Relaxed surfaces of YCrB2O6 (R-3)

Miller indices refer to the conventional cell with roughly a = 4.8 Å, c = 15.5 Å. A slab's termination, or an adsorbate's site, needn't be the most stable one. Unless it was free, the lattice is the bulk crystal's, which may come from another functional.

A (10-14) slab (8 B, 4 Cr, 24 O and 4 Y atoms, net moment 12 μB), relaxed in r2SCAN+U:
40
Lattice="4.7684 0 0 0 7.5572 0 0 0 25.6585" pbc="T T F"
O 4.258 6.978 7.814
O 0.949 3.345 7.925
B 0.045 0.472 8.447
O 1.439 0.62 8.484
O 3.477 4.027 8.526
Y 2.426 6.072 8.616
Cr 2.391 2.359 8.695
B 0.09 4.071 8.678
O 4.05 1.353 9.224
O 0.63 4.982 9.586
O 1.85 2.562 10.539
O 3.182 6.313 10.706
B 2.407 3.545 11.346
Y 4.729 1.518 11.377
O 3.774 3.603 11.443
Cr 0.019 5.314 11.414
O 1.021 7.047 11.391
B 2.387 7.093 11.524
O 1.608 4.328 12.135
O 2.971 0.457 12.355
O 4.181 5.631 13.304
O 0.776 1.76 13.524
B 4.766 6.553 14.134
Cr 2.365 0.774 14.244
O 3.379 2.486 14.216
B 4.746 2.544 14.313
Y 2.423 4.57 14.282
O 1.363 6.599 14.268
O 3.971 7.333 14.952
O 0.534 3.526 15.12
O 1.754 1.106 16.072
O 3.103 4.735 16.434
Y 4.726 0.016 17.042
B 2.295 2.018 16.981
Cr 4.762 3.729 16.963
O 3.676 2.061 17.133
O 0.945 5.468 17.174
B 2.34 5.616 17.212
O 1.436 2.743 17.734
O 2.894 6.667 17.844

A (01-12) slab (6 B, 3 Cr, 18 O and 3 Y atoms, net moment 9 μB), relaxed in r2SCAN+U:
30
Lattice="4.7684 0 0 0 5.8629 0 0 0 26.086" pbc="T T F"
O 1.12 5.021 7.931
B 4.58 5.019 8.217
O 3.744 0.278 8.388
O 3.877 3.864 8.567
Y 4.665 1.979 9.448
Cr 2.404 4.92 9.365
O 1.759 3.108 10.129
O 0.956 0.12 10.378
O 3.491 5.394 11.057
B 0.083 5.326 11.216
B 2.343 2.623 11.288
O 3.723 2.543 11.363
O 1.593 2.082 12.293
O 0.61 4.703 12.325
Y 2.384 0.046 13.043
Cr 0 2.977 13.043
O 4.158 1.251 13.762
O 3.176 3.872 13.793
O 1.046 3.411 14.723
B 2.425 3.331 14.798
B 4.686 0.628 14.87
O 1.278 0.56 15.029
O 3.812 5.834 15.708
O 3.009 2.846 15.957
Y 0.103 3.975 16.638
Cr 2.365 1.034 16.721
O 0.892 2.09 17.519
O 1.025 5.676 17.698
B 0.188 0.935 17.869
O 3.649 0.933 18.155
